Relaxed structures from a DFT study of one CO molecule in phosphosilicate glass with one P to eight Si (modelled as Si32P4O74)

They can include metastable forms, forms that only their symmetry keeps from distorting, and reference structures, such as a clean host or a free molecule. Many lattices were held, and may come from another functional. Learned potentials proposed many of the starting structures, and made any amorphous part.

A cell of the film with one added CO (1 C, 75 O, 4 P and 32 Si atoms), relaxed in r2SCAN+rVV10:
112
Lattice="11.5615 0.1275 0.0346 0.1273 11.7925 -0.2104 0.0342 -0.2102 11.7808" pbc="T T T"
O 4.884 10.416 0.209
O 9.96 3.647 0.335
O 9.42 8.433 0.341
O 1.754 10.756 0.892
O 3.698 3.739 1.315
O 11.058 6.66 1.326
O 1.548 5.241 1.551
Si 5.009 9.684 1.613
Si 9.789 7.656 1.701
O 5.722 8.225 1.664
Si 9.819 3.512 1.933
O 3.904 6.359 2.07
Si 3.063 4.984 2.156
O 8.615 6.699 2.213
O 8.359 4.074 2.327
O 3.552 9.415 2.252
P 0.267 5.668 2.356
Si 2.181 10.259 2.359
O 10.009 2.017 2.476
O 11.004 4.459 2.53
O 5.875 10.781 2.46
Si 5.272 6.996 2.65
O 6.304 5.755 2.682
O 10.543 11.239 2.788
O 10.144 8.636 2.896
Si 7.868 5.488 2.959
O 0.988 9.39 2.973
O 2.537 11.513 3.3
Si 11.022 9.836 3.461
Si 10.357 0.927 3.628
O 0.492 6.32 3.635
O 2.905 4.659 3.713
O 8.002 10.126 3.718
P 6.712 10.798 3.769
O 5.189 7.643 4.139
O 0.26 1.106 4.191
O 2.679 2.19 4.199
O 6.647 0.544 4.29
Si 1.838 0.851 4.481
O 8.171 5.393 4.542
O 9.232 1.005 4.798
Si 2.368 3.641 4.829
O 5.729 10.192 4.833
O 10.989 10.006 5.071
Si 7.723 1.334 5.243
O 7.466 2.922 5.189
O 0.808 3.715 5.223
Si 5.558 8.641 5.354
Si 8.334 4.229 5.664
O 9.876 3.799 5.786
O 1.805 9.09 5.786
O 2.051 0.485 6.041
O 2.885 6.585 6.145
O 6.906 8.176 6.1
O 3.184 3.927 6.19
Si 0.366 9.634 6.331
Si 11.315 3.462 6.429
O 4.346 8.728 6.401
Si 2.849 8.15 6.579
O 7.318 0.747 6.734
O 11.527 1.937 6.937
Si 3.551 5.316 6.911
O 5.163 5.395 6.892
O 7.729 4.82 7.032
O 0.46 10.992 7.228
Si 1.032 0.663 7.299
O 11.349 8.607 7.309
O 9.051 7.527 7.503
Si 7.52 8.002 7.582
O 11.604 4.393 7.71
O 8.847 2.32 7.925
Si 6.451 5.34 7.856
P 7.833 1.289 8.115
O 2.416 8.242 8.121
Si 10.38 7.884 8.342
O 3.024 5.316 8.422
O 6.702 6.85 8.375
O 7.457 9.371 8.404
O 1.88 1.093 8.615
O 8.209 0.004 8.894
O 6.569 1.826 8.898
O 11.007 6.556 8.973
O 6.201 4.409 9.149
Si 11.315 4.998 9.156
Si 7.568 10.57 9.455
O 10.097 8.844 9.598
Si 2.659 8.452 9.684
O 4.154 9.063 9.834
O 6.069 10.998 9.805
O 10.027 4.28 9.858
Si 2.521 5.467 9.937
Si 6.54 3.076 9.975
O 1.061 4.767 10.069
O 3.622 11.619 10.101
Si 2.278 0.877 10.171
O 10.079 1.724 10.295
O 1.553 9.447 10.297
O 2.507 7.014 10.402
Si 4.687 10.472 10.423
P 9.563 3.024 10.674
O 7.989 3.175 10.718
O 8.378 10.26 10.815
O 0.991 0.246 10.913
O 2.787 2.231 10.902
O 3.591 4.729 10.871
O 5.384 2.811 11.07
C 6.905 7.23 11.064
Si 9.739 9.411 11.057
Si 0.938 10.556 11.307
O 6.966 6.142 11.393
Si 3.876 3.273 11.491
O 10.949 10.327 11.6

A cell of the film with one added CO (1 C, 75 O, 4 P and 32 Si atoms), relaxed in r2SCAN+rVV10:
112
Lattice="11.5615 0.1275 0.0346 0.1273 11.7925 -0.2104 0.0342 -0.2102 11.7808" pbc="T T T"
O 9.327 8.394 0.241
O 4.968 10.548 0.257
O 10.021 3.195 0.353
O 1.792 10.598 0.865
O 3.576 3.864 1.208
O 10.842 6.52 1.237
O 1.48 5.41 1.473
O 5.689 8.196 1.531
Si 9.718 7.675 1.631
Si 5.118 9.716 1.606
Si 9.812 3.435 1.926
O 4.915 1.399 1.978
O 8.431 4.232 2.129
Si 2.961 5.073 2.106
O 3.851 6.414 2.077
P 0.151 5.638 2.273
O 8.508 6.882 2.318
O 11.091 4.319 2.421
O 3.696 9.581 2.36
Si 2.248 10.303 2.38
O 6.199 10.639 2.406
C 5.427 2.236 2.552
O 6.274 5.726 2.562
Si 5.274 6.998 2.565
O 9.811 2.023 2.682
O 10.292 8.714 2.67
Si 7.843 5.535 2.898
O 10.68 11.282 2.908
O 1.115 9.411 3.07
O 2.469 11.659 3.216
Si 11.112 9.812 3.469
O 2.721 4.693 3.634
O 0.258 6.303 3.562
Si 10.364 0.95 3.766
O 8.245 10.073 3.817
P 6.941 10.715 3.761
O 5.281 7.64 4.062
O 6.816 0.469 4.243
O 0.26 1.294 4.222
O 2.701 2.255 4.282
Si 1.82 0.932 4.493
O 8.12 5.329 4.471
O 5.91 10.144 4.786
Si 2.378 3.722 4.862
O 9.307 0.928 5.001
O 10.995 9.806 5.086
O 7.499 2.875 5.165
Si 7.766 1.297 5.288
Si 5.654 8.608 5.299
O 0.876 3.803 5.443
Si 8.308 4.218 5.641
O 9.87 3.828 5.768
O 1.886 9.157 5.81
O 1.995 0.471 6.034
O 3.388 4.058 6.072
O 2.993 6.669 6.119
O 6.946 8.056 6.08
O 4.441 8.802 6.324
Si 0.403 9.572 6.341
Si 11.266 3.471 6.507
Si 2.958 8.228 6.569
O 7.211 0.742 6.745
O 11.482 1.929 6.957
O 7.64 4.851 6.965
Si 3.54 5.389 6.955
O 0.386 10.965 7.19
Si 0.97 0.633 7.297
O 5.101 5.513 7.308
O 9.172 7.605 7.391
O 11.542 8.515 7.377
Si 7.63 8.019 7.541
O 8.69 2.399 7.875
O 11.376 4.335 7.852
Si 6.541 5.401 8.007
P 7.71 1.341 8.104
O 2.615 8.308 8.128
O 2.656 5.291 8.291
Si 10.442 7.884 8.345
O 7.544 9.446 8.268
O 6.924 6.9 8.476
O 1.82 1.02 8.627
O 8.14 0.106 8.932
O 6.439 1.873 8.881
O 10.909 6.544 9.082
O 6.476 4.479 9.33
Si 11.174 4.979 9.287
Si 7.552 10.585 9.391
O 10.117 8.906 9.54
Si 2.652 8.431 9.714
O 6.025 10.909 9.726
Si 2.382 5.43 9.868
O 10.237 1.768 9.986
Si 6.569 3.049 10.04
O 9.899 4.319 10.082
O 4.127 8.995 10.069
O 3.597 11.574 10.088
Si 2.246 0.83 10.177
O 0.949 4.723 10.161
O 1.494 9.423 10.238
O 2.4 6.97 10.35
Si 4.678 10.461 10.471
O 3.572 4.686 10.643
P 9.596 2.883 10.655
O 8.015 2.868 10.785
O 8.353 10.254 10.754
O 2.777 2.196 10.873
O 0.989 0.209 10.982
Si 9.714 9.403 11.014
O 5.368 2.849 11.101
Si 0.925 10.495 11.316
Si 3.827 3.298 11.415
O 10.926 10.286 11.623

A cell of the film with one added CO (1 C, 75 O, 4 P and 32 Si atoms), relaxed in r2SCAN+rVV10:
112
Lattice="11.5615 0.1275 0.0346 0.1273 11.7925 -0.2104 0.0342 -0.2102 11.7808" pbc="T T T"
O 5.125 10.515 0.185
O 9.442 8.392 0.293
C 7.392 0.931 0.445
O 10.008 3.753 0.375
O 1.683 10.833 0.862
O 3.721 3.716 1.317
O 11.127 6.685 1.309
O 7.741 0.777 1.515
O 1.604 5.258 1.55
O 5.774 8.237 1.596
Si 5.081 9.708 1.565
Si 9.838 7.66 1.67
Si 9.895 3.561 1.974
O 3.976 6.345 2.037
Si 3.117 4.984 2.15
O 3.564 9.446 2.051
O 8.697 6.691 2.229
Si 2.213 10.297 2.281
O 8.422 4.077 2.389
P 0.337 5.719 2.357
O 10.135 2.064 2.485
O 5.847 10.76 2.55
O 11.062 4.523 2.577
Si 5.33 7.02 2.602
O 6.376 5.79 2.688
O 10.199 8.672 2.835
O 10.599 11.258 2.777
O 1.056 9.417 2.95
Si 7.931 5.505 2.995
O 2.625 11.528 3.237
Si 11.085 9.848 3.432
Si 10.432 0.944 3.621
O 0.581 6.399 3.619
O 2.959 4.669 3.709
O 8.047 10.119 3.681
P 6.759 10.788 3.806
O 5.202 7.703 4.075
O 0.341 1.089 4.187
O 2.749 2.196 4.2
O 6.702 0.53 4.338
Si 1.923 0.841 4.451
O 8.215 5.415 4.582
O 9.296 1.024 4.783
Si 2.433 3.648 4.829
O 5.843 10.18 4.924
O 11.056 9.979 5.048
O 7.528 2.929 5.194
O 0.87 3.721 5.221
Si 7.791 1.343 5.253
Si 5.621 8.607 5.346
Si 8.383 4.236 5.691
O 9.931 3.808 5.807
O 1.891 9.091 5.784
O 2.137 0.445 6.005
O 6.961 8.038 6.035
O 3.26 3.937 6.184
O 2.918 6.584 6.176
Si 0.438 9.616 6.306
Si 11.379 3.446 6.423
O 4.429 8.688 6.415
Si 2.918 8.151 6.6
O 7.41 0.788 6.762
O 0.049 1.786 6.866
Si 3.594 5.318 6.937
O 5.203 5.446 6.955
O 7.755 4.792 7.066
O 0.526 10.978 7.201
Si 1.117 0.638 7.26
O 11.439 8.581 7.288
O 9.147 7.474 7.419
Si 7.618 7.959 7.508
O 0.119 4.216 7.686
Si 6.503 5.365 7.904
O 8.982 2.31 7.971
P 7.936 1.312 8.147
O 2.505 8.281 8.145
O 7.582 9.393 8.216
Si 10.452 7.84 8.293
O 3.032 5.288 8.434
O 6.822 6.87 8.409
O 1.974 1.071 8.573
O 8.268 0.007 8.912
O 6.682 1.873 8.93
O 11.069 6.514 8.942
O 6.219 4.447 9.198
Si 11.364 4.957 9.156
Si 7.588 10.53 9.34
O 10.139 8.794 9.545
O 6.055 10.898 9.608
Si 2.657 8.44 9.726
O 10.08 4.232 9.849
Si 6.58 3.111 10.011
Si 2.534 5.444 9.951
O 4.144 9.023 9.993
Si 2.318 0.859 10.143
O 1.087 4.722 10.095
O 3.653 11.599 10.133
O 1.525 9.426 10.304
O 2.473 6.989 10.405
Si 4.741 10.463 10.418
O 9.962 1.701 10.467
P 9.561 3.066 10.749
O 8.324 10.117 10.719
O 0.986 0.243 10.819
O 8.001 3.324 10.787
O 2.812 2.213 10.891
O 3.612 4.721 10.885
Si 9.735 9.358 10.992
O 5.403 2.808 11.073
Si 0.895 10.576 11.259
Si 3.893 3.258 11.492
O 10.896 10.35 11.522

A cell of the film (74 O, 4 P and 32 Si atoms), relaxed in r2SCAN+rVV10:
110
Lattice="11.5615 0.1275 0.0346 0.1273 11.7925 -0.2104 0.0342 -0.2102 11.7808" pbc="T T T"
O 4.91 10.477 0.219
O 9.967 3.61 0.345
O 9.378 8.391 0.286
O 1.745 10.717 0.881
O 3.671 3.743 1.304
O 11.019 6.626 1.29
O 1.533 5.258 1.532
O 5.715 8.212 1.587
Si 5.036 9.69 1.597
Si 9.766 7.644 1.66
Si 9.818 3.501 1.943
Si 3.042 4.992 2.145
O 3.892 6.362 2.054
O 8.598 6.71 2.225
O 8.364 4.081 2.326
P 0.246 5.667 2.334
O 3.582 9.446 2.256
Si 2.192 10.262 2.356
O 9.988 2.007 2.493
O 11.013 4.441 2.53
O 5.943 10.743 2.456
O 6.296 5.744 2.636
Si 5.275 6.997 2.597
O 10.162 8.653 2.815
O 10.576 11.243 2.806
Si 7.855 5.489 2.957
O 1.014 9.383 2.987
O 2.522 11.538 3.279
Si 11.037 9.819 3.447
Si 10.362 0.928 3.646
O 0.454 6.341 3.605
O 2.868 4.672 3.7
O 8.064 10.132 3.741
P 6.763 10.784 3.773
O 5.219 7.654 4.086
O 0.26 1.142 4.197
O 2.682 2.204 4.213
O 6.673 0.533 4.286
Si 1.835 0.866 4.48
O 8.132 5.393 4.545
O 9.243 1.002 4.823
Si 2.374 3.658 4.838
O 5.782 10.177 4.833
O 10.981 9.94 5.062
O 7.467 2.92 5.199
Si 7.73 1.334 5.251
O 0.824 3.735 5.274
Si 5.581 8.621 5.327
Si 8.316 4.24 5.677
O 9.867 3.826 5.79
O 1.827 9.104 5.783
O 2.038 0.486 6.039
O 2.895 6.594 6.146
O 6.905 8.115 6.088
O 3.244 3.951 6.165
Si 0.373 9.612 6.318
Si 11.298 3.466 6.446
O 4.366 8.727 6.366
Si 2.87 8.161 6.572
O 7.311 0.754 6.742
O 11.501 1.931 6.93
Si 3.541 5.329 6.937
O 7.7 4.834 7.041
O 5.145 5.452 7.027
O 0.432 10.983 7.2
Si 1.005 0.654 7.289
O 11.409 8.575 7.316
O 9.083 7.553 7.451
Si 7.548 8.009 7.564
O 11.564 4.37 7.748
O 8.824 2.35 7.928
Si 6.474 5.38 7.931
P 7.811 1.317 8.118
O 2.469 8.261 8.121
Si 10.395 7.881 8.327
O 7.483 9.413 8.33
O 2.908 5.287 8.406
O 6.776 6.885 8.439
O 1.842 1.076 8.616
O 8.189 0.048 8.921
O 6.539 1.861 8.883
O 10.975 6.548 8.988
O 6.261 4.457 9.238
Si 11.269 4.989 9.185
Si 7.553 10.579 9.422
O 10.098 8.861 9.563
Si 2.646 8.441 9.695
O 6.043 10.973 9.762
O 9.97 4.286 9.884
Si 2.464 5.448 9.938
O 4.137 9.041 9.911
Si 6.534 3.076 10.002
O 1.006 4.753 10.112
O 3.598 11.607 10.087
Si 2.247 0.86 10.17
O 10.096 1.726 10.271
O 1.521 9.432 10.279
O 2.463 6.998 10.392
Si 4.672 10.476 10.43
P 9.555 3.004 10.686
O 7.977 3.111 10.765
O 3.561 4.71 10.841
O 8.343 10.223 10.785
O 0.968 0.226 10.923
O 2.76 2.213 10.902
Si 9.716 9.389 11.031
O 5.358 2.801 11.073
Si 0.912 10.531 11.306
Si 3.845 3.263 11.484
O 10.921 10.3 11.602
